Relaxed structures: Cmcm NiB(010) on R-3 BaSnF6(11-20)

7 cells of NiB(010) on 2 of BaSnF6(11-20), with [201] along [1-102]; the film is strained by +4.8% and −2.0% in the plane and −0.4% along its normal. The learned potential PET-MAD placed the film on the substrate, for up to three pairs of terminations. DFT then relaxed up to 6 Å on each side of the interface, with the rest of the substrate held and the rest of the film rigid, and the same atoms of each slab alone.

The interface (42 B, 10 Ba, 60 F, 42 Ni and 10 Sn atoms), relaxed in r2SCAN+rVV10:
164
Lattice="-1.2212 6.3382 0 -9.7594 0 0 0 0 43.2" pbc="T T F"
F -8.909 2.129 7.105
F -4.029 2.129 7.105
F -6.449 3.863 7.413
F -1.569 3.863 7.413
F -8.717 4.99 8.092
F -3.837 4.99 8.092
Sn -7.957 3.184 8.455
Sn -3.077 3.184 8.455
Ba -10.963 6.325 8.677
Ba -6.084 6.325 8.677
F -7.142 1.412 8.893
F -2.262 1.412 8.893
F -9.449 2.666 9.664
F -4.569 2.666 9.664
F -7.033 4.037 10.015
F -2.153 4.037 10.015
F -9.478 5.479 10.775
F -4.599 5.479 10.775
F -5.749 0.502 11.196
F -0.87 0.502 11.196
F -7.996 1.794 11.846
F -3.116 1.794 11.846
Ba -5.5 3.169 12.211
Ba -0.621 3.169 12.211
Sn -8.54 6.334 12.292
Sn -3.66 6.334 12.292
F -7.862 4.525 12.692
F -2.982 4.525 12.692
F -10.115 5.825 13.364
F -5.235 5.825 13.364
F -6.368 0.873 13.779
F -1.488 0.873 13.779
F -8.882 2.297 14.435
F -4.002 2.297 14.435
F -6.356 3.682 14.85
F -1.476 3.682 14.85
F -8.609 4.983 15.522
F -3.729 4.983 15.522
Ba -4.88 0 15.937
Ba 0 0 15.937
Sn -7.93 3.169 15.937
Sn -3.05 3.169 15.937
F -7.251 1.356 16.352
F -2.372 1.356 16.352
F -9.504 2.656 17.023
F -4.625 2.656 17.023
F -6.979 4.042 17.439
F -2.099 4.042 17.439
F -9.492 5.466 18.095
F -4.612 5.466 18.095
F -5.745 0.513 18.51
F -0.866 0.513 18.51
F -7.999 1.814 19.182
F -3.119 1.814 19.182
Sn -7.323 0.004 19.585
Sn -2.438 0.007 19.587
Ba -10.366 3.174 19.64
Ba -5.486 3.173 19.597
F -7.874 4.538 20.009
F -2.978 4.544 20.016
F -10.102 5.846 20.696
F -5.229 5.836 20.673
F -6.383 0.865 21.096
F -1.486 0.862 21.097
F -3.934 2.315 21.723
F -8.904 2.308 21.898
F -6.407 3.64 22.097
F -1.507 3.739 22.213
F -3.809 4.963 22.949
F -8.662 4.972 22.97
Ba -4.889 0.031 23.189
Ba -9.753 0.022 23.279
Sn -3.061 3.152 23.293
Sn -7.865 3.183 23.357
F -7.197 1.353 23.748
F -2.277 1.371 23.696
F -4.617 2.485 24.27
F -9.359 2.678 24.535
F -6.768 4.219 24.618
F -2.146 4.081 24.77
Ni -0.37 0.164 27.025
Ni -3.345 1.03 26.998
Ni -6.32 1.932 27.003
Ni -9.27 2.853 26.964
Ni -2.469 3.756 26.964
Ni -5.42 4.708 27.001
Ni -8.397 5.599 27.004
B -5.257 0.152 27.351
B -8.226 1.041 27.369
B -1.429 1.94 27.387
B -4.391 2.859 27.4
B -7.355 3.766 27.429
B -10.303 4.7 27.399
B -3.513 5.594 27.377
B -6.739 0.598 28.412
B -9.693 1.524 28.406
B -2.903 2.415 28.383
B -5.865 3.317 28.376
B -8.841 4.215 28.384
B -2.043 5.116 28.386
B -5 6.037 28.415
Ni -1.862 0.601 29.016
Ni -4.824 1.501 29.008
Ni -7.793 2.404 29.008
Ni -0.991 3.319 28.995
Ni -3.944 4.226 29.001
Ni -6.91 5.136 29.006
Ni -9.875 6.042 29.022
Ni -6.736 0.601 30.487
Ni -9.704 1.511 30.485
Ni -2.905 2.414 30.48
Ni -5.868 3.318 30.479
Ni -8.832 4.223 30.48
Ni -2.037 5.128 30.481
Ni -4.999 6.034 30.486
B -1.86 0.602 31.058
B -4.824 1.509 31.056
B -7.787 2.413 31.056
B -0.99 3.319 31.052
B -3.951 4.223 31.053
B -6.914 5.128 31.056
B -9.878 6.035 31.06
B -0.379 0.15 32.044
B -3.342 1.055 32.044
B -6.305 1.96 32.044
B -9.268 2.866 32.044
B -2.471 3.771 32.044
B -5.434 4.677 32.044
B -8.397 5.582 32.044
Ni -5.262 0.15 32.607
Ni -8.225 1.055 32.607
Ni -1.428 1.961 32.607
Ni -4.391 2.866 32.607
Ni -7.354 3.772 32.607
Ni -10.317 4.677 32.607
Ni -3.52 5.583 32.607
Ni -0.381 0.151 34.089
Ni -3.344 1.056 34.089
Ni -6.307 1.962 34.089
Ni -9.27 2.867 34.089
Ni -2.473 3.773 34.089
Ni -5.436 4.678 34.089
Ni -8.399 5.584 34.089
B -5.259 0.153 34.699
B -8.222 1.058 34.699
B -1.426 1.964 34.699
B -4.389 2.869 34.699
B -7.351 3.775 34.699
B -10.314 4.68 34.699
B -3.518 5.586 34.699
B -6.741 0.605 35.704
B -9.704 1.51 35.704
B -2.907 2.416 35.704
B -5.87 3.321 35.704
B -8.833 4.226 35.704
B -2.036 5.132 35.704
B -4.999 6.037 35.704
Ni -1.861 0.607 36.115
Ni -4.824 1.513 36.115
Ni -7.787 2.418 36.115
Ni -0.99 3.324 36.115
Ni -3.953 4.229 36.115
Ni -6.916 5.135 36.115
Ni -9.879 6.04 36.115

The strained slab of Cmcm NiB(010) alone (42 B and 42 Ni atoms), relaxed in r2SCAN+rVV10:
84
Lattice="-1.2212 6.3382 0 -9.7594 0 0 0 0 22.4" pbc="T T F"
Ni -0.378 0.156 6.648
Ni -3.341 1.062 6.648
Ni -6.304 1.967 6.648
Ni -9.267 2.872 6.648
Ni -2.47 3.778 6.648
Ni -5.433 4.683 6.648
Ni -8.396 5.589 6.648
B -5.258 0.156 7.023
B -8.22 1.062 7.023
B -1.424 1.967 7.023
B -4.387 2.873 7.023
B -7.35 3.778 7.023
B -10.312 4.683 7.023
B -3.516 5.589 7.023
B -6.739 0.609 8.041
B -9.702 1.514 8.041
B -2.905 2.42 8.041
B -5.868 3.325 8.041
B -8.831 4.231 8.041
B -2.034 5.136 8.041
B -4.997 6.042 8.041
Ni -1.859 0.609 8.655
Ni -4.822 1.514 8.655
Ni -7.785 2.42 8.655
Ni -0.988 3.325 8.655
Ni -3.951 4.231 8.655
Ni -6.914 5.136 8.655
Ni -9.877 6.042 8.655
Ni -6.739 0.609 10.128
Ni -9.702 1.514 10.128
Ni -2.905 2.42 10.128
Ni -5.868 3.325 10.128
Ni -8.831 4.231 10.128
Ni -2.034 5.136 10.128
Ni -4.997 6.042 10.128
B -1.86 0.608 10.701
B -4.822 1.514 10.701
B -7.785 2.419 10.701
B -0.989 3.325 10.701
B -3.952 4.23 10.701
B -6.914 5.136 10.701
B -9.877 6.041 10.701
B -0.378 0.156 11.69
B -3.341 1.062 11.69
B -6.304 1.967 11.69
B -9.267 2.872 11.69
B -2.47 3.778 11.69
B -5.433 4.683 11.69
B -8.396 5.589 11.69
Ni -5.261 0.156 12.254
Ni -8.224 1.062 12.254
Ni -1.428 1.967 12.254
Ni -4.39 2.873 12.254
Ni -7.353 3.778 12.254
Ni -10.316 4.684 12.254
Ni -3.519 5.589 12.254
Ni -0.38 0.158 13.735
Ni -3.343 1.063 13.735
Ni -6.306 1.968 13.735
Ni -9.269 2.874 13.735
Ni -2.472 3.779 13.735
Ni -5.435 4.685 13.735
Ni -8.398 5.59 13.735
B -5.259 0.16 14.345
B -8.222 1.065 14.345
B -1.425 1.971 14.345
B -4.388 2.876 14.345
B -7.351 3.781 14.345
B -10.314 4.687 14.345
B -3.517 5.592 14.345
B -6.74 0.611 15.35
B -9.703 1.517 15.35
B -2.907 2.422 15.35
B -5.869 3.328 15.35
B -8.832 4.233 15.35
B -2.036 5.138 15.35
B -4.999 6.044 15.35
Ni -1.86 0.614 15.761
Ni -4.823 1.519 15.761
Ni -7.786 2.425 15.761
Ni -0.989 3.33 15.761
Ni -3.952 4.236 15.761
Ni -6.915 5.141 15.761
Ni -9.878 6.046 15.761
